Relaxed structures: PtZr on amorphous SiO2

The learned potential PET-MAD made the oxide and the electrode by melting and quenching. DFT then relaxed the atoms toward forces of 0.1 eV/Å.

A periodic stack of oxide and electrode (O68Pt32Si34Zr31), relaxed in r2SCAN:
165
Lattice="10.5 0 0 0 10.5 0 0 0 26.06" pbc="T T T"
O 7.945 3.42 0.209
O 1.424 5.766 0.193
Si 1.793 7.358 0.226
O 3.359 7.842 0.227
O 5.94 8.116 0.34
O 8.412 9.141 0.481
Si 2.393 2.646 0.687
Si 4.53 8.879 0.685
O 6.044 1.713 1.013
Si 7.318 8.186 1.183
Si 7.43 2.465 1.429
O 1.131 8.189 1.446
O 1.865 1.363 1.506
O 8.003 6.713 1.457
O 2.868 3.781 1.729
O 8.549 1.338 1.819
O 4.47 9.205 2.275
O 7.044 3.39 2.718
O 6.908 8.628 2.69
O 10.002 9.633 2.816
Si 0.968 8.879 2.919
Si 8.211 6.363 3.009
Si 9.339 0.615 3.065
Si 1.639 1.201 3.11
Si 3.057 3.782 3.33
O 9.243 5.114 3.445
O 1.941 10.123 3.368
O 0.1 1.556 3.464
Si 5.488 8.857 3.503
O 4.614 3.959 3.666
O 2.576 2.301 3.871
O 2.205 5.043 3.862
O 6.849 6.146 3.875
O 1.403 7.652 3.915
Si 6.056 3.34 4.02
O 9.109 7.394 3.981
O 8.304 0.566 4.288
O 4.718 7.752 4.372
O 5.932 1.823 4.502
O 5.926 9.896 4.633
Si 9.597 6.042 4.768
Si 1.915 6.356 4.759
Si 6.875 0.619 5.04
O 6.582 4.108 5.348
Si 6.87 5.683 5.459
O 0.49 5.949 5.564
O 3.086 6.56 5.802
O 8.478 5.76 5.953
Si 4.378 7.598 6.012
O 5.846 6.561 6.357
O 7.225 0.714 6.604
Zr 3.204 1.091 7.288
Pt 1.048 2.804 7.524
Pt 0.957 10.408 7.503
Zr 9.013 1.562 7.647
Zr 9.994 5.484 7.784
Pt 3.98 9.038 7.816
Zr 6.149 0.211 8.479
Zr 5.851 7.169 8.637
Pt 8.523 7.387 9.016
Pt 6.941 2.745 9.15
Pt 5.129 4.643 9.197
Zr 1.102 8.383 9.241
Pt 9.263 9.979 9.241
Pt 4.195 2.012 9.428
Pt 9.825 3.452 9.527
Pt 3.234 6.734 9.535
Zr 2.264 4.161 9.644
Zr 1.12 1.184 9.84
Zr 7.817 5.159 10.29
Pt 0.133 6.001 10.317
Zr 3.987 9.134 10.781
Pt 6.868 9.757 10.752
Zr 8.463 1.494 10.867
Zr 4.683 5.505 11.568
Pt 6.651 7.28 11.643
Zr 9.322 8.115 11.685
Pt 1.21 9.587 11.684
Zr 5.451 1.316 11.814
Pt 2.835 1.237 11.943
Pt 6.823 3.585 12.233
Zr 10.349 3.999 12.241
Zr 1.9 7.009 12.182
Pt 2.626 3.842 12.403
Pt 9.36 0.133 13.016
Pt 4.404 7.553 13.412
Zr 6.782 9.17 13.623
Zr 7.536 5.756 13.751
Pt 10.164 6.4 13.828
Zr 0.975 1.687 13.955
Zr 3.301 9.884 14.105
Zr 7.964 2.163 14.209
Zr 4.975 3.594 14.31
Pt 5.518 0.844 14.547
Zr 2.102 4.955 14.753
Pt 1.915 7.706 15.041
Pt 9.935 3.907 15.1
Zr 10.078 9.117 15.058
Pt 7.79 7.762 15.773
Pt 3.279 2.435 15.993
Zr 4.964 7.455 16.092
Pt 1.647 0.292 16.196
Pt 9.567 1.179 16.159
Pt 6.501 5.076 16.18
Zr 10.132 6.163 16.635
Zr 7.153 10.41 16.645
Pt 4.397 9.993 16.738
Pt 5.929 2.331 16.799
Zr 0.991 3.107 17.18
Pt 2.388 6.09 17.244
Zr 8.284 3.305 17.359
Zr 4.268 4.365 17.534
Zr 2.26 8.723 17.614
Pt 10.068 4.583 18.808
O 2.834 9.486 19.792
O 2.915 1.895 19.949
O 4.276 4.353 19.899
O 7.456 0.162 20.003
O 4.654 7.166 20.078
O 9.536 8.876 20.323
O 5.428 2.11 20.538
Si 4.144 8.669 20.484
Si 2.499 0.454 20.579
O 5.16 9.933 20.551
O 0.9 0.37 20.737
Si 4.016 2.882 20.665
Si 6.139 0.703 20.82
Si 4.522 5.729 20.852
Si 8.195 9.578 20.98
Si 10.461 9.74 21.393
O 7.104 8.61 21.701
O 5.826 5.321 21.777
O 3.235 5.753 21.845
O 3.259 0.447 22.031
O 3.6 8.421 22.006
O 9.134 10.402 22.082
O 3.494 3.238 22.164
O 6.75 0.915 22.322
O 0.753 8.851 22.473
Si 3.205 4.616 23.015
Si 3.685 9.693 23.006
Si 6.483 8.539 23.224
Si 5.88 5.55 23.42
O 5.248 9.611 23.502
O 5.79 7.145 23.554
O 8.095 2.84 23.664
Si 7.139 1.536 23.762
O 1.814 4.692 23.816
O 4.501 4.877 23.984
O 7.827 8.657 24.111
Si 1.023 9.095 24.054
O 2.522 9.752 24.146
O 7.18 5.098 24.271
O 5.714 1.815 24.479
O 10.25 9.861 24.715
O 7.931 0.597 24.814
Si 8.29 4.013 24.785
O 9.795 4.664 24.813
O 1.133 7.718 24.85
Si 8.662 9.691 25.032
Si 0.896 4.64 25.171
O 1.189 3.2 25.838
Si 5.011 1.375 25.869
O 3.66 2.247 25.85
O 4.562 10.32 26.006

A periodic stack of oxide and electrode (O68Pt32Si34Zr31), relaxed in r2SCAN:
165
Lattice="10.5 0 0 0 10.5 0 0 0 26.5916" pbc="T T T"
O 4.321 0.464 0.111
O 1.982 6.136 0.213
O 3.303 3.869 0.586
O 0.235 7.975 0.916
O 5.781 8.911 0.979
Si 7.17 8.169 1.325
O 8.39 9.251 1.316
Si 4.775 10.096 1.371
Si 1.128 6.725 1.471
O 0.104 0.048 1.802
Si 9.918 9.078 1.806
O 2.268 1.713 1.952
Si 3.083 3.142 2.031
O 0.218 5.482 2.026
O 3.416 9.446 1.96
O 5.587 0.517 2.418
O 0 2.739 2.549
Si 0.802 1.302 2.568
O 4.527 2.901 2.691
O 2.051 7.334 2.68
O 7.088 7.391 2.766
O 2.193 4.108 2.98
Si 0.571 4.216 3.002
O 4.627 7.387 3.083
Si 3.309 8.276 3.078
O 9.806 8.342 3.233
Si 5.287 1.706 3.466
Si 5.96 7.321 4.02
O 0.931 0.736 4.096
O 6.668 2.248 4.078
O 0.049 4.564 4.471
O 3.347 9.045 4.512
O 4.307 1.081 4.596
Si 9.678 8.235 4.815
O 7.934 4.453 4.936
O 5.726 6.075 4.996
O 6.132 8.566 5.105
Si 7.603 2.866 5.241
O 9.07 2.202 5.319
O 0.591 8.825 5.346
Si 9.354 5.094 5.409
O 9.501 6.721 5.371
Si 3.789 10.308 5.436
O 8.512 9.104 5.451
Si 0.879 10.401 5.478
O 2.333 0.071 6.163
Si 10.218 2.219 6.55
Si 7.214 8.797 6.474
O 10.375 0.508 6.581
O 6.911 2.648 6.7
O 4.617 10.215 6.808
Zr 4.985 6.427 6.896
O 9.455 4.76 7
Pt 2.102 5.739 7.418
Zr 5.814 1.154 7.864
Pt 4.572 4.234 8.042
Zr 9.992 6.915 7.956
Zr 7.472 4.278 8.206
Pt 7.283 7.085 8.155
Zr 2.784 9.993 8.351
Zr 0.571 3.772 8.46
Pt 2.859 2.143 8.581
Pt 7.492 9.81 8.73
Zr 9.774 0.584 8.803
Pt 4.799 8.243 9.272
Pt 0.61 8.919 9.523
Zr 2.421 6.96 9.613
Pt 9.134 5.529 10.028
Zr 5.345 5.778 10.093
Pt 5.578 2.769 10.165
Pt 4.371 0.282 10.335
Pt 2.934 4.323 10.388
Pt 9.523 2.691 10.65
Zr 1.922 1.772 10.933
Zr 7.198 0.781 11.003
Zr 7.972 7.767 11.124
Zr 7.438 4.074 11.576
Pt 10.287 0.282 11.686
Pt 0.183 7.258 11.722
Zr 0.665 4.649 11.813
Zr 2.032 9.258 11.952
Pt 3.103 6.504 12.25
Zr 5.125 8.846 12.27
Zr 4.311 3.749 12.715
Pt 5.954 6.196 12.665
Pt 3.733 0.901 12.9
Pt 8.856 5.902 13.392
Pt 7.383 10.015 13.456
Zr 9.111 1.995 13.585
Zr 9.78 9.027 13.642
Pt 6.919 3.895 14.173
Pt 0.322 4.055 14.431
Zr 1.192 6.642 14.45
Zr 5.787 1.476 14.585
Zr 1.964 1.837 14.665
Pt 2.999 4.55 14.813
Pt 4.194 7.125 14.759
Zr 7.086 7.402 14.822
Zr 3.167 9.536 14.981
Pt 0.552 10.093 15.723
Pt 5.763 9.508 15.853
Zr 8.751 4.784 16.075
Pt 9.567 7.559 16.082
Pt 9.955 2.168 16.185
Zr 5.312 4.718 16.19
Zr 8.373 10.313 16.291
Pt 3.955 2.345 16.587
Pt 7.219 2.358 16.693
Pt 2.342 6.346 16.938
Zr 1.634 3.758 17.068
Pt 7.035 6.579 17.302
Zr 4.472 7.786 17.423
Pt 3.011 10.209 17.528
Zr 1.052 8.419 17.808
Zr 5.527 0.697 17.943
O 0.91 3.318 19.234
O 9.1 4.517 20.122
O 5.48 1.029 20.296
Si 0.177 4.308 20.396
O 6.561 5.911 20.351
O 0.825 0.672 20.523
Si 1.355 2.2 20.45
O 2.956 2.244 20.466
O 0.612 8.42 20.454
O 5.163 3.703 20.843
O 0.81 5.75 20.819
Si 4.479 2.275 20.924
Si 8.081 5.541 20.886
O 8.963 6.877 21.158
Si 0.069 7.099 21.327
Si 0.782 9.805 21.395
O 0.595 3.186 21.526
Si 5.899 4.959 21.548
Si 5.533 0.336 21.847
O 4.746 9.432 21.913
O 7.416 4.698 22.165
O 2.132 9.627 22.279
O 9.922 9.733 22.316
O 4.59 1.576 22.399
O 4.865 5.547 22.617
O 6.92 0.294 22.665
O 0.307 7.454 22.914
Si 3.523 9.161 22.979
O 3.514 7.61 23.421
Si 9.879 8.648 23.581
O 0.676 1.63 23.735
Si 4.534 6.444 23.932
O 8.528 7.886 24.055
Si 7.081 0.455 24.306
O 3.862 10.034 24.287
O 5.939 7.106 24.405
O 8.573 1.037 24.625
Si 10.185 0.785 24.784
O 5.808 1.345 24.794
O 10.399 9.648 24.773
O 3.092 1.914 24.962
Si 1.53 2.331 24.997
O 3.805 5.51 25.047
Si 7.196 7.929 25.021
O 6.864 9.52 25.018
Si 4.283 0.839 25.154
O 1.595 3.947 25.219
O 0.476 1.542 26.04
Si 2.679 4.877 26.056
O 7.449 7.336 26.516

A periodic stack of oxide and electrode (O68Pt32Si34Zr31), relaxed in r2SCAN:
165
Lattice="10.5 0 0 0 10.5 0 0 0 27.2381" pbc="T T T"
O 4.014 2.462 0.034
O 3.127 6.85 0.138
O 0.299 1.969 0.36
Si 2.626 5.349 0.406
Si 1.127 9.455 0.597
O 1.041 5.453 0.819
Si 10.433 6.65 0.845
O 5.91 8.853 1.138
O 0.707 8.022 1.171
O 3.501 4.538 1.527
Si 3.72 2.908 1.599
Si 0.891 1.592 1.829
O 1.176 10.496 1.825
O 9.287 6.509 1.981
O 2.284 2.346 2.084
O 4.851 2.336 2.628
Si 6.309 9.265 2.639
O 6.644 0.377 2.75
O 10.275 1.977 2.93
O 7.611 8.372 3.084
Si 8.712 7.208 3.322
O 4.947 8.909 3.496
Si 5.85 1.512 3.658
O 2.805 0.157 4.21
O 8.082 5.981 4.192
O 9.993 7.801 4.17
Si 10.204 2.358 4.502
O 6.589 2.636 4.588
O 9.797 3.937 4.603
Si 4.183 9.835 4.597
O 5.255 0.531 4.81
O 3.799 4.699 4.817
O 1.504 6.12 4.857
O 1.212 2.203 5.063
Si 8.813 5.016 5.267
O 9.282 1.402 5.405
Si 0.388 7.192 5.373
Si 2.306 1.104 5.454
Si 2.766 5.612 5.729
O 3.578 2.052 5.838
O 3.773 9.055 5.932
Si 3.875 3.586 6.046
O 9.73 6.178 6.144
Si 6.79 2.904 6.243
O 7.78 4.265 6.235
O 1.087 8.263 6.332
O 1.872 0.151 6.691
O 3.313 6.73 6.732
O 5.328 3.731 6.782
O 2.633 4.338 6.834
Si 2.484 9.097 7.014
Zr 9.112 0.914 7.364
Pt 6.636 1.261 8.056
Zr 9.162 6.812 8.242
Zr 3.371 6.38 8.74
Pt 10.233 2.914 8.796
Zr 5.409 3.815 9.154
Pt 0.862 5.566 9.208
Pt 9.525 9.413 9.224
Pt 3.279 8.984 9.273
Pt 6.004 6.635 9.436
Pt 2.616 3.205 9.496
Pt 8.036 4.634 9.468
Zr 6.857 9.219 9.46
Zr 4.418 0.919 10.052
Zr 0.851 0.961 10.124
Zr 7.986 1.882 10.262
Zr 1.11 7.967 10.523
Pt 8.935 7.122 10.82
Zr 10.101 4.416 11.238
Pt 4.358 5.162 11.341
Pt 5.794 2.684 11.753
Zr 6.966 5.553 11.802
Pt 2.717 10.232 11.85
Pt 6.407 10.453 11.911
Zr 4.301 7.872 12.027
Zr 9.195 9.711 11.985
Zr 2.631 3.168 12.073
Pt 1.795 5.888 12.154
Pt 9.922 1.848 12.313
Pt 7.219 8.034 12.862
Pt 0.966 8.522 13.331
Zr 4.404 1.006 13.511
Pt 8.343 4.003 13.481
Zr 9.801 6.526 13.537
Pt 0.621 3.808 13.916
Zr 7.581 1.472 13.955
Zr 5.361 4.17 14.048
Zr 1.254 0.71 14.068
Pt 4.955 6.804 14.611
Zr 2.429 5.898 14.73
Pt 3.322 9.149 14.697
Zr 6.102 9.301 14.874
Pt 3.073 2.927 14.964
Pt 7.694 6.343 15.094
Zr 9.278 9.274 15.287
Pt 9.737 1.52 15.788
Pt 5.659 2.047 15.878
Zr 7.894 3.859 16.199
Pt 1.136 8.668 16.483
Zr 3.54 0.584 16.634
Zr 1.056 3.392 16.667
Zr 4.017 7.635 16.99
Pt 7.167 8.545 17.117
Zr 4.252 4.148 17.222
Pt 1.777 6.024 17.233
Zr 9.387 6.874 17.205
Zr 7.449 0.656 17.484
Pt 6.233 5.95 17.459
Zr 0.354 0.279 17.831
Pt 9.497 4.493 18.201
Pt 2.457 1.98 18.474
Pt 5.529 2.124 18.804
O 9.068 0.69 18.915
Zr 6.928 4.26 19.204
Si 9.183 0.923 20.526
O 9.901 2.371 20.781
O 10.284 10.254 20.915
Si 6.112 1.383 21.011
O 0.132 7.462 21.062
O 7.732 0.898 21.204
O 0.601 4.767 21.294
O 5.29 10.484 21.388
Si 10.331 8.893 21.82
Si 10.405 3.406 21.901
Si 0.683 6.235 22.005
O 8.805 8.769 22.309
O 5.865 2.342 22.388
O 2.16 6.697 22.514
O 9.128 3.896 22.823
O 3.694 8.848 22.798
Si 5.005 9.791 22.824
O 0.961 2.672 22.903
O 1.02 9.014 22.938
O 6.31 8.899 23.247
Si 2.352 8.118 23.313
O 10.258 6.151 23.353
Si 7.888 9.051 23.592
O 4.747 0.507 23.889
Si 5.431 1.995 23.918
Si 9.529 4.885 24.074
O 8.193 0.029 24.169
Si 0.821 2.64 24.525
O 4.496 3.119 24.629
O 8.412 8.011 24.693
O 2.426 7.841 24.912
O 10.383 1.423 24.988
O 6.646 1.907 24.989
O 0.113 4.051 24.962
O 8.291 5.419 24.967
O 2.194 2.313 25.28
Si 7.479 0.637 25.498
Si 8.336 6.844 25.775
Si 3.458 3.115 25.871
O 4.753 8.297 26.003
O 6.677 9.904 26.139
O 2.898 4.589 26.233
Si 3.202 8.072 26.321
Si 10.066 1.012 26.514
O 8.473 1.149 26.657
O 9.682 6.766 26.661
O 7.049 7.223 26.682
Si 6.121 8.562 26.813
O 0.013 9.977 26.776
O 2.555 9.351 27.08

A periodic stack of oxide and electrode (O68Pt32Si34Zr31), relaxed in r2SCAN:
165
Lattice="10.5 0 0 0 10.5 0 0 0 26.2462" pbc="T T T"
Si 1.772 2.963 0.249
O 3.932 9.406 0.204
Si 7.795 4.748 0.441
O 6.46 5.646 0.489
O 0.415 3.584 0.9
Si 4.984 6.088 0.961
O 9.075 5.515 1.068
O 8.436 9.493 1.082
O 2.959 2.997 1.31
O 7.583 3.419 1.349
O 1.115 6.007 1.603
Si 10.434 4.91 1.682
O 4.998 7.538 1.692
Si 3.921 8.751 1.701
O 4.419 5.046 2.05
O 2.461 8.185 2.111
O 5.311 2.571 2.304
Si 4.009 3.529 2.393
O 10.33 8.155 2.425
Si 9.354 9.437 2.401
O 10.268 0.264 2.524
Si 1.202 7.312 2.559
Si 6.821 2.981 2.704
O 4.294 9.857 2.804
O 10.185 4.669 3.289
O 7.656 1.796 3.442
O 1.116 2.224 3.639
O 8.351 9.445 3.684
O 6.681 4.2 3.794
Si 0.372 0.815 3.913
O 3.362 3.535 3.878
O 1.266 6.662 4.071
O 7.848 6.91 4.053
Si 4.684 9.947 4.372
Si 7.431 8.432 4.498
Si 0.42 5.358 4.552
O 5.913 8.879 4.584
O 1.308 10.228 4.624
O 5.118 0.972 4.668
Si 2.13 2.913 4.714
O 9.702 1.045 5.007
Si 8.264 1.697 4.963
Si 6.934 4.029 5.392
O 1.325 4.25 5.368
O 8.348 3.227 5.512
O 3.543 9.632 5.455
Si 8.293 6.472 5.585
O 2.553 1.741 5.732
O 9.815 5.882 5.672
Si 2.246 0.053 5.986
O 7.254 0.898 5.966
Si 5.7 1.482 6.103
O 5.776 3.121 6.061
O 7.16 5.457 6.107
O 7.988 8.062 6.083
O 4.913 0.936 7.354
Zr 0.682 5.007 7.987
Zr 7.81 8.731 8.233
Zr 0.48 9.912 8.43
Pt 8.25 0.909 8.601
Pt 1.059 2.2 8.61
Pt 8.995 3.526 8.576
Pt 4.048 3.809 8.649
Zr 3.546 0.636 8.826
Pt 9.946 7.394 9.117
Pt 7.248 6.095 9.271
Pt 5.36 8.594 9.387
Pt 2.497 8.506 9.462
Zr 6.47 3.435 9.72
Zr 4.468 6.072 9.974
Pt 1.681 6 10.235
Zr 2.281 3.365 10.511
Zr 6.563 0.183 10.62
Zr 9.661 1.872 10.616
Pt 9.179 9.689 10.588
Zr 9.418 5.115 10.661
Pt 1.53 0.393 10.902
Pt 4.166 1.421 11.395
Zr 7.511 7.623 11.442
Zr 3.855 9.192 11.646
Zr 0.594 8.276 11.685
Pt 6.349 5.133 11.903
Pt 6.842 2.294 12.178
Pt 0.789 2.781 12.744
Pt 3.904 6.498 12.663
Zr 1.359 5.414 12.936
Zr 4.185 3.701 13.128
Pt 9.274 6.171 13.103
Pt 5.989 8.917 13.176
Zr 8.613 10.39 13.193
Zr 8.808 3.475 13.519
Zr 2.06 0.612 13.686
Zr 5.317 0.786 14.148
Pt 0.387 9.173 14.371
Zr 5.903 6.35 14.555
Pt 8.202 8.126 14.733
Pt 6.318 3.368 14.768
Zr 3.192 8.263 14.843
Pt 9.807 1.371 15.028
Pt 2.873 5.608 15.324
Pt 8.192 5.315 15.532
Pt 3.617 2.644 15.566
Zr 1.112 3.492 15.596
Zr 10.488 6.841 15.643
Pt 5.894 8.992 15.917
Pt 3.522 0.107 16.537
Zr 8.321 10.125 16.597
Zr 8.288 2.942 16.819
Zr 1.053 9.876 16.898
Pt 6.127 1.291 16.954
Zr 5.213 4.252 17.085
Pt 4.587 6.958 17.219
Zr 7.421 6.866 17.486
Pt 10.313 4.825 17.557
Pt 0.136 1.832 17.65
Zr 2.182 5.987 17.898
Pt 10.099 7.831 17.951
Zr 2.741 2.13 18.173
Zr 5.078 9.499 18.267
O 6.918 5.03 18.528
Si 4.053 4.561 19.42
O 2.171 2.404 20.126
Si 6.832 4.797 20.13
O 2.564 4.972 20.191
O 7.885 3.58 20.407
O 5.278 4.525 20.551
O 0.028 4.081 20.713
Si 1.633 3.734 20.835
O 7.243 6.148 20.943
O 9.643 1.686 21.239
Si 9.228 3.256 21.249
O 9.221 7.791 21.27
O 0.67 9.927 21.318
Si 7.966 7.074 22.036
Si 10.234 8.774 22.047
Si 10.363 0.614 22.183
O 1.854 3.588 22.437
O 7.016 8.25 22.657
O 8.827 3.601 22.776
O 9.356 9.962 22.808
O 0.537 7.87 23.119
O 8.48 6.184 23.281
O 0.629 1.278 23.464
O 2.679 5.67 23.62
Si 1.661 4.428 23.786
Si 9.038 4.775 23.85
O 5.192 9.957 23.918
Si 6.562 9.015 24.007
O 0.133 4.896 24.076
O 3.454 8.041 24.184
Si 0.642 8.216 24.704
Si 2.931 6.668 24.842
O 7.619 9.901 24.801
O 1.363 9.659 24.856
Si 0.718 0.63 24.968
Si 4.494 8.94 25.005
O 2.171 3.719 25.135
O 5.873 8.02 25.127
O 8.197 4.376 25.168
O 9.673 8.334 25.365
O 1.487 7.083 25.468
O 9.75 0.506 25.623
Si 8.854 9.679 25.776
O 1.587 1.442 26.029
O 3.934 6.116 25.97

A periodic stack of oxide and electrode (O68Pt32Si34Zr31), relaxed in r2SCAN:
165
Lattice="10.5 0 0 0 10.5 0 0 0 26.6288" pbc="T T T"
Si 1.086 6.333 0.268
O 1.716 2.014 0.532
Si 0.789 3.368 0.648
O 4.796 8.697 0.802
O 7.733 10.405 0.753
O 1.317 4.862 0.932
O 1.224 9.937 1.048
Si 6.083 5.499 1.4
O 0.579 7.372 1.407
O 4.66 6.228 1.627
O 7.433 6.462 1.615
O 10.205 3.1 1.841
Si 4.344 7.774 2.042
Si 1.322 8.657 2.062
Si 7.914 0.147 2.341
O 2.82 8.15 2.373
O 9.491 0.335 2.652
O 6.512 4.617 2.737
O 7.141 1.51 2.821
Si 7.739 5.699 3.069
O 7.45 9.326 3.155
O 9.173 5.006 3.327
Si 10.032 3.635 3.358
O 5.192 8.064 3.373
O 0.661 9.079 3.491
Si 0.016 0.018 3.855
O 1.228 1.115 3.93
O 1.032 3.751 4.037
Si 6.647 8.243 4.045
O 7.454 6.83 4.186
Si 6.608 2.02 4.279
O 4.993 2.075 4.286
O 9.321 2.524 4.318
Si 1.459 2.416 4.876
O 7.081 3.387 5.056
O 9.775 0.191 5.319
O 6.969 0.765 5.276
O 2.868 2.352 5.56
O 6.402 8.736 5.556
Si 4.322 1.716 5.728
Si 9.518 1.747 5.768
O 4.527 0.098 5.979
O 0.484 2.384 6.235
Si 6.132 10.2 6.184
Si 7.581 3.642 6.648
O 8.465 2.177 6.886
O 4.963 2.399 7.024
Pt 8.997 5.117 7.738
O 6.561 10.197 7.712
Pt 3.055 5.523 7.967
Zr 0.895 4.104 8.063
Zr 5.225 3.993 8.15
Zr 3.105 8.302 8.29
Pt 0.939 9.538 8.839
Pt 0.644 6.708 9.089
Pt 5.044 6.723 9.431
Zr 7.64 6.594 9.553
Zr 6.804 9.883 9.642
Zr 8.553 3.614 9.962
Pt 9.239 8.634 9.963
Pt 0.767 3.112 10.416
Pt 4.327 9.232 10.419
Zr 2.929 5.072 10.575
Pt 2.21 0.573 10.687
Pt 5.748 4.14 10.67
Zr 9.914 0.669 10.814
Pt 7.334 1.579 11.045
Zr 1.641 8.319 11.172
Zr 4.594 1.532 11.324
Zr 10.446 5.659 11.603
Pt 7.725 5.609 12.079
Zr 5.372 7.134 12.063
Zr 8.467 8.464 12.438
Pt 9.474 3.277 12.649
Pt 6.147 9.909 12.813
Zr 1.729 2.084 12.88
Pt 3.957 4.119 12.877
Pt 0.586 10.015 13.009
Pt 3.445 9.341 13.06
Zr 6.762 3.174 13.251
Pt 8.543 0.661 13.456
Pt 1.201 4.585 13.828
Pt 0.12 7.328 13.799
Zr 2.785 6.76 13.982
Pt 4.309 1.427 14.054
Pt 5.911 5.839 14.493
Zr 8.817 5.49 14.693
Zr 5.272 8.607 15.153
Zr 9.793 2.321 15.291
Zr 2.259 10.209 15.275
Zr 9.527 9.406 15.388
Zr 6.635 0.924 15.505
Pt 2.038 2.429 15.601
Zr 4.351 3.836 15.622
Pt 7.118 3.593 16.001
Pt 1.254 7.907 16.397
Zr 1.217 5.081 16.461
Pt 3.89 6.823 16.574
Pt 7.412 8.69 16.861
Pt 9.351 6.761 17.016
Pt 4.21 0.52 17.085
Pt 0.444 0.352 17.242
Zr 6.465 6.163 17.316
Pt 8.287 1.347 17.704
Zr 9.061 4.163 17.801
Pt 3.864 4.546 18.06
Zr 2.897 8.857 18.115
Zr 2.367 2.169 18.169
Zr 5.99 3.063 18.389
Zr 6.209 10.271 18.438
Zr 9.407 9.51 18.934
Si 0.859 4.697 19.176
O 7.367 4.843 19.159
O 1.417 6.147 19.753
O 9.739 4.405 19.939
O 1.606 3.359 19.952
Si 8.249 4.823 20.569
O 9.294 8.378 20.708
O 2.345 8.561 20.716
O 2.352 1.037 20.854
Si 1.882 6.935 21.085
Si 9.826 0.528 21.192
Si 1.561 2.454 21.32
O 7.351 3.806 21.479
O 8.52 6.084 21.506
O 0.05 2.025 21.603
Si 2.029 10.043 21.566
O 3.09 6.008 21.68
Si 9.502 7.335 21.913
O 0.599 6.946 22.043
O 0.493 10.05 21.989
O 8.487 0.458 22.17
O 2.306 3.435 22.398
O 4.833 4.047 22.4
Si 3.349 4.688 22.631
Si 6.363 3.589 22.763
O 2.982 10.117 22.861
O 6.562 2.017 23.143
Si 7.962 1.226 23.468
O 9.153 7.576 23.496
O 9.128 2.276 23.929
O 6.786 4.462 24.038
O 3.126 5.328 24.118
O 2.443 8.027 24.216
Si 2.808 9.618 24.388
O 7.778 0.276 24.755
Si 3.195 6.743 24.908
Si 9.254 7.186 25.074
O 4.239 9.749 25.124
O 1.743 0.034 25.207
O 4.733 7.167 25.156
Si 9.437 2.494 25.49
Si 7.347 4.653 25.533
O 8.178 6.036 25.472
O 0.146 6.505 25.589
O 6.659 8.717 25.636
O 0.147 3.517 25.787
Si 5.105 8.589 25.854
O 9.133 8.626 25.854
Si 7.901 9.685 25.941
O 8.129 3.304 26.05
O 10.008 1.087 26.187
O 2.575 6.678 26.391
Si 1.056 0.616 26.572
O 6.117 4.798 26.588
